Relaxed structures from a DFT study of a Si dangling bond (backed by three Si, a centre of the Pb family) near the interface of SiO2 on Si0.75Ge0.25(110) strained to Si

They can include metastable forms and reference structures, such as a clean host or a free molecule. Learned potentials proposed many of the starting structures, and made any amorphous part.

A reaction's end (Ge24H7O73Si128, net moment 1 μB), relaxed in HSE06:
232
Lattice="10.8886 0 0 0 11.5491 0 -0.1192 0.8476 31.2664" pbc="T T T"
Si 1.481 4.092 0.583
Si 7.963 6.113 0.647
Si 1.521 0.335 0.666
Si 7.955 2.172 0.682
Si 2.857 6.013 0.71
Si 1.477 7.89 0.654
Si 2.902 2.228 0.82
Si 6.668 8.048 0.82
Si 8.033 9.957 0.798
Si 6.617 0.256 0.884
Si 6.709 4.15 0.852
Si 2.668 9.879 0.864
Si -0.003 0.305 2.522
Si 9.494 2.207 2.503
Si -0.005 4.132 2.483
Si 9.475 6.036 2.49
Ge 0.007 7.953 2.57
Si 9.524 9.928 2.606
Si 4.021 6.051 2.739
Si 5.341 0.262 2.813
Si 4.056 2.201 2.82
Ge 5.418 4.14 2.826
Ge 5.387 8 2.799
Si 3.993 9.915 2.754
Si 8.151 2.201 4.494
Si 1.276 4.173 4.503
Si 8.194 6.052 4.516
Si 1.233 0.272 4.553
Si 6.783 0.294 4.638
Si 2.661 6.055 4.623
Si 1.295 7.953 4.614
Ge 8.185 9.909 4.603
Ge 2.602 2.209 4.661
Si 6.855 4.139 4.684
Si 6.82 7.952 4.678
Ge 2.643 9.909 4.688
Si 10.848 0.248 6.519
Ge 9.464 2.174 6.498
Ge 10.863 4.158 6.508
Si 4.078 6.051 6.517
Si 9.495 6.098 6.478
Si 5.455 0.262 6.577
Ge 4.071 2.212 6.603
Si 5.462 4.151 6.569
Si 5.431 7.978 6.579
Si 10.861 7.987 6.555
Si 4.083 9.903 6.603
Si 9.51 9.894 6.584
Ge 8.12 6.068 8.431
Ge 1.343 0.27 8.48
Si 6.79 0.271 8.5
Si 2.697 2.225 8.543
Si 8.121 2.195 8.48
Si 1.333 4.111 8.489
Si 6.771 4.106 8.501
Ge 2.713 6.057 8.482
Si 1.334 8.003 8.482
Si 6.746 8.013 8.53
Si 2.736 9.877 8.527
Si 8.143 9.903 8.499
Si 9.487 2.191 10.4
Si -0.014 4.088 10.414
Si 4.076 6.092 10.434
Ge 9.544 6.066 10.403
Si 0.016 8.026 10.433
Si 9.511 9.904 10.413
Si -0.039 11.824 10.442
Si 4.008 2.205 10.472
Ge 5.413 4.128 10.465
Si 5.429 7.992 10.483
Si 4.034 9.864 10.487
Ge 5.402 11.818 10.453
Si 8.132 2.196 12.324
Si 2.675 2.189 12.397
Si 1.319 4.104 12.35
Si 6.782 4.096 12.415
Ge 2.674 6.071 12.353
Ge 8.134 6.057 12.387
Si 1.305 8.027 12.407
Si 6.744 7.997 12.437
Si 2.706 9.904 12.428
Ge 8.162 9.903 12.386
Si 1.343 11.807 12.359
Si 6.776 11.839 12.406
Si 4.056 2.172 14.3
Ge 9.523 2.22 14.251
Si 5.422 4.072 14.326
Si 0.011 4.156 14.293
Ge 4.103 6.071 14.328
Si 9.534 6.068 14.306
Ge 0.018 11.782 14.348
Si 5.418 11.828 14.323
Si -0.026 7.984 14.353
Si 5.426 8.041 14.393
Si 4.031 9.924 14.393
Si 9.487 9.866 14.373
Si 1.465 4.1 16.142
Ge 8.072 6.06 16.188
Si 2.783 2.168 16.257
Ge 8.2 2.194 16.267
Si 6.741 4.092 16.255
Si 2.732 6.037 16.26
Si 8.079 9.911 16.255
Si 6.755 11.827 16.252
Si 1.359 11.851 16.333
Ge 1.309 7.974 16.361
Si 6.69 8.027 16.387
Si 2.713 9.926 16.378
Si 0.188 4.198 18.049
Si 9.517 5.94 18.038
Si 4.123 2.182 18.204
Si 9.672 2.328 18.17
Si 5.451 4.108 18.223
Si 4.042 5.988 18.194
Si 10.661 7.974 18.243
Si 9.415 9.973 18.161
Si 5.457 11.797 18.21
Si -0.029 11.815 18.255
Si 5.286 7.949 18.365
Si 4 9.98 18.382
O 8.608 5.501 19.344
H 3.2 2.175 19.376
O 8.647 2.755 19.387
O 1.041 4.347 19.465
O 3.107 5.98 19.544
O 8.533 10.111 19.549
O 6.44 11.73 19.53
O 6.4 4.101 19.575
O 0.854 11.59 19.625
O 6.098 7.681 19.793
O 3.125 10.29 19.756
Si 7.975 4.128 19.925
Si 1.913 5.337 20.407
Si 0.284 7.922 20.522
Si 7.434 10.862 20.455
Si 1.769 10.654 20.579
O 1.024 6.55 20.993
O 1.081 9.254 20.983
H 9.858 7.952 21.187
Si 6.113 8.197 21.319
O 6.661 9.717 21.293
O 8.277 4.139 21.485
O 8.101 11.887 21.508
O 2.504 4.495 21.636
O 4.63 8.237 21.98
O 1.944 11.458 21.96
O 6.981 7.224 22.3
O 4.953 3.956 22.538
O 3.084 2.092 22.576
Si 3.357 3.678 22.704
Si 8.719 4.602 22.944
Si 7.713 0.827 22.998
O 6.628 2.01 22.983
O 9.173 6.162 23.024
Si 2.078 0.974 23.164
O 9.953 3.713 23.455
Si 8.089 7.275 23.499
Si 6.083 3.403 23.571
Si 4.433 8.343 23.583
O 0.708 1.689 23.652
O 8.405 8.866 23.677
O 9.039 1.264 23.781
O 7.354 4.378 23.806
O 7.016 11.165 23.771
O 3.199 9.291 23.96
Si 10.208 2.289 24.185
O 2.939 4.069 24.225
O 4.074 6.866 24.162
O 5.806 8.926 24.231
Si 7.21 9.717 24.409
O 2.693 11.78 24.469
H 0.402 9.213 24.854
O 0.817 10.074 24.899
O 5.33 3.246 25.005
Si 2.417 10.268 24.985
O 7.82 6.848 25.059
Si 3.893 3.799 25.511
Si 3.608 6.684 25.706
O 10.114 2.543 25.79
O 2.011 6.944 25.879
O 7.554 9.941 25.969
O 10.291 7.149 26.111
O 9.055 4.886 26.344
O 4.024 5.227 26.261
Si 8.81 6.481 26.291
O 3.224 2.71 26.473
O 4.42 7.816 26.501
O 2.958 10.012 26.498
H 6.481 12.212 26.466
Si 0.797 7.067 26.937
Si 9.469 3.451 26.964
Si 6.734 10.88 27.018
Si 4.098 9.183 27.294
O 5.364 10.141 27.378
O 8.153 7.059 27.648
O 8.157 2.801 27.67
O 1.424 1.357 27.838
O 0.984 8.378 27.842
Si 2.671 2.368 27.935
O 0.835 5.848 27.966
O 10.503 3.621 28.198
O 7.535 10.998 28.409
O 9.919 12.09 28.596
O 2.192 3.725 28.675
O 9.7 9.495 28.742
O 3.815 1.649 28.811
Si 0.792 4.511 28.839
O 3.795 8.65 28.798
O 7.552 4.971 28.993
Si 7.484 6.564 29.025
Si 0.591 12.163 28.995
Si 7.53 3.375 29.051
O 5.945 7.065 29.119
Si 0.377 9.23 29.052
O 1.151 10.65 29.126
Si 8.959 10.887 29.105
O 5.984 2.961 29.16
H 3.55 10.934 29.584
Si 4.822 2.183 29.946
Si 4.756 7.885 29.855
H 4.22 10.893 29.895
O 8.343 7.053 30.32
O 0.724 1.343 30.432
O 8.36 2.895 30.368
O 0.551 4.848 30.4
O 0.53 8.545 30.505
O 3.808 6.892 30.711
O 8.826 10.959 30.706
O 5.503 1.005 30.818
O 5.468 8.965 30.833
O 3.975 3.132 30.939
H 5.617 5.019 31.004

A reaction's end (Ge24H7O73Si128, net moment 1 μB), relaxed in HSE06:
232
Lattice="10.8886 0 0 0 11.5491 0 -0.1192 0.8476 31.2664" pbc="T T T"
Si 1.467 0.344 0.635
Si 7.939 2.176 0.644
Si 1.501 4.101 0.559
Si 7.972 6.083 0.633
Si 2.852 6.046 0.677
Si 1.433 7.896 0.655
Si 2.659 9.891 0.672
Si 2.894 2.213 0.791
Si 6.689 4.145 0.848
Si 8.041 9.948 0.825
Si 6.624 0.249 0.889
Si 6.708 8.023 0.871
H 5.001 9.89 1.252
Si -0.008 0.316 2.519
Si 9.491 2.216 2.471
Si 0.015 4.129 2.469
Si 9.489 6.026 2.475
Ge 0.004 7.954 2.582
Si 4.088 9.918 2.556
Si 9.535 9.934 2.619
Si 4.011 6.038 2.718
Si 5.362 0.314 2.829
Si 4.038 2.212 2.805
Ge 5.412 4.136 2.823
Ge 5.416 7.94 2.844
Si 1.254 0.271 4.53
Si 8.168 2.207 4.479
Si 1.277 4.168 4.501
Si 8.212 6.043 4.508
Si 2.666 6.046 4.612
Si 1.311 7.948 4.605
Ge 2.675 9.901 4.609
Ge 8.185 9.912 4.606
Si 6.795 0.307 4.65
Ge 2.607 2.212 4.659
Si 6.86 4.137 4.676
Si 6.843 7.941 4.713
Si -0.018 0.237 6.502
Ge 9.483 2.169 6.483
Ge -0.015 4.156 6.509
Si 4.086 6.047 6.507
Si 9.51 6.097 6.471
Si -0.012 7.991 6.548
Si 5.464 0.263 6.579
Ge 4.08 2.213 6.598
Si 5.473 4.15 6.564
Si 5.44 7.973 6.591
Si 4.096 9.902 6.555
Si 9.519 9.893 6.579
Ge 8.13 6.07 8.425
Ge 1.354 0.268 8.47
Si 6.799 0.268 8.5
Si 2.707 2.224 8.538
Si 8.135 2.189 8.468
Si 1.343 4.11 8.489
Si 6.785 4.104 8.493
Ge 2.723 6.056 8.476
Si 1.345 8.003 8.475
Si 6.755 8.012 8.538
Si 2.748 9.876 8.493
Si 8.154 9.902 8.498
Si 9.495 2.189 10.392
Si -0.006 4.087 10.412
Si 4.085 6.091 10.43
Ge 9.553 6.066 10.398
Si 0.026 8.026 10.429
Si 9.52 9.903 10.412
Si -0.029 11.822 10.435
Si 4.017 2.204 10.468
Ge 5.424 4.127 10.457
Si 5.436 7.991 10.487
Si 4.041 9.863 10.466
Ge 5.411 11.816 10.45
Si 8.139 2.194 12.317
Si 2.683 2.189 12.392
Si 1.325 4.103 12.35
Si 6.79 4.095 12.41
Ge 2.682 6.069 12.351
Ge 8.142 6.056 12.384
Si 1.314 8.026 12.403
Si 6.75 7.996 12.44
Si 2.714 9.902 12.413
Ge 8.169 9.902 12.386
Si 1.351 11.806 12.352
Si 6.782 11.838 12.404
Ge 9.529 2.219 14.246
Si 4.061 2.172 14.296
Si 5.429 4.072 14.322
Si 0.017 4.156 14.294
Ge 4.107 6.07 14.33
Si 9.539 6.067 14.305
Si -0.02 7.983 14.349
Ge 0.024 11.781 14.342
Si 5.423 11.828 14.32
Si 5.432 8.039 14.396
Si 4.037 9.923 14.383
Si 9.492 9.865 14.374
Si 1.466 4.1 16.147
Ge 8.081 6.059 16.19
Si 6.761 11.828 16.248
Si 2.785 2.169 16.252
Ge 8.208 2.194 16.264
Si 6.748 4.091 16.25
Si 2.733 6.037 16.263
Si 8.083 9.911 16.258
Si 1.362 11.851 16.327
Ge 1.309 7.975 16.36
Si 6.694 8.024 16.39
Si 2.715 9.926 16.368
Si 9.522 5.939 18.045
Si 0.198 4.199 18.063
Si 4.124 2.181 18.197
Si 9.678 2.331 18.171
Si 5.454 4.105 18.216
Si 4.043 5.983 18.199
Si 10.66 7.978 18.244
Si 9.413 9.979 18.167
Si 5.457 11.796 18.202
Si -0.026 11.817 18.251
Si 5.284 7.947 18.366
Si 4.002 9.979 18.372
O 8.609 5.499 19.349
H 3.203 2.176 19.371
O 8.649 2.753 19.387
O 1.049 4.343 19.481
O 6.433 11.731 19.526
O 6.4 4.097 19.57
O 3.123 5.961 19.559
O 8.534 10.126 19.557
O 0.861 11.594 19.617
O 3.129 10.289 19.747
O 6.086 7.683 19.8
Si 7.973 4.125 19.926
Si 1.92 5.336 20.424
Si 0.289 7.929 20.521
Si 7.425 10.869 20.459
Si 1.776 10.659 20.572
O 1.032 6.559 20.99
O 1.086 9.261 20.981
H 9.864 7.957 21.187
Si 6.11 8.199 21.326
O 6.653 9.72 21.293
O 8.262 4.133 21.488
O 8.073 11.905 21.514
O 2.496 4.515 21.676
O 1.957 11.467 21.948
O 4.636 8.228 22.007
O 6.992 7.227 22.293
O 3.077 2.106 22.587
O 4.942 3.971 22.578
Si 3.347 3.688 22.741
Si 8.714 4.601 22.943
Si 7.693 0.832 23.01
O 6.603 2.013 23.022
O 9.178 6.158 23.014
Si 2.07 0.98 23.157
O 9.949 3.711 23.451
Si 8.101 7.277 23.49
O 0.693 1.685 23.634
Si 6.075 3.415 23.606
Si 4.452 8.345 23.612
O 8.423 8.867 23.666
O 9.024 1.267 23.784
O 7.355 4.382 23.816
O 7.011 11.157 23.775
O 3.225 9.303 23.983
Si 10.199 2.287 24.181
O 4.1 6.88 24.221
O 2.931 4.056 24.271
O 5.833 8.912 24.252
Si 7.233 9.712 24.412
O 2.672 11.785 24.467
H 0.392 9.195 24.832
O 0.798 10.061 24.832
O 5.334 3.277 25.048
Si 2.392 10.272 24.976
O 7.831 6.853 25.05
Si 3.888 3.805 25.561
O 10.114 2.541 25.786
Si 3.601 6.707 25.756
O 2.001 6.968 25.876
O 7.595 9.942 25.968
O 10.29 7.151 26.133
O 9.062 4.886 26.335
O 3.998 5.24 26.307
Si 8.809 6.48 26.289
H 6.655 0.724 26.464
O 3.252 2.695 26.528
O 2.874 10.025 26.507
O 4.37 7.847 26.588
Si 0.799 7.052 26.95
Si 9.462 3.449 26.956
Si 6.766 10.911 26.984
O 5.313 10.278 27.185
Si 4.08 9.277 27.286
O 8.135 2.811 27.64
O 8.135 7.043 27.64
O 1.383 1.313 27.824
O 0.878 5.795 27.932
O 0.98 8.34 27.892
Si 2.652 2.297 27.96
O 10.485 3.61 28.201
O 7.476 10.922 28.432
O 9.861 12.051 28.575
O 2.174 3.65 28.715
O 9.66 9.456 28.738
Si 0.793 4.479 28.835
O 3.872 8.891 28.848
O 3.753 1.521 28.856
O 7.38 4.964 28.929
Si 7.463 3.37 29.005
Si 7.428 6.559 29.001
Si 0.532 12.143 28.988
O 5.943 2.857 29.103
O 5.923 7.151 29.094
Si 0.332 9.2 29.076
Si 8.914 10.844 29.108
O 1.087 10.631 29.168
Si 4.802 2.097 29.94
Si 4.765 7.988 29.859
O 8.322 2.943 30.322
O 8.322 6.98 30.297
O 0.649 1.364 30.408
O 0.55 4.857 30.388
O 0.458 8.506 30.526
O 3.766 6.985 30.65
H 3.41 10.76 30.742
O 8.805 10.933 30.709
O 5.507 0.949 30.827
O 3.984 3.081 30.927
O 5.505 8.976 30.895
H 5.588 5.037 31.005
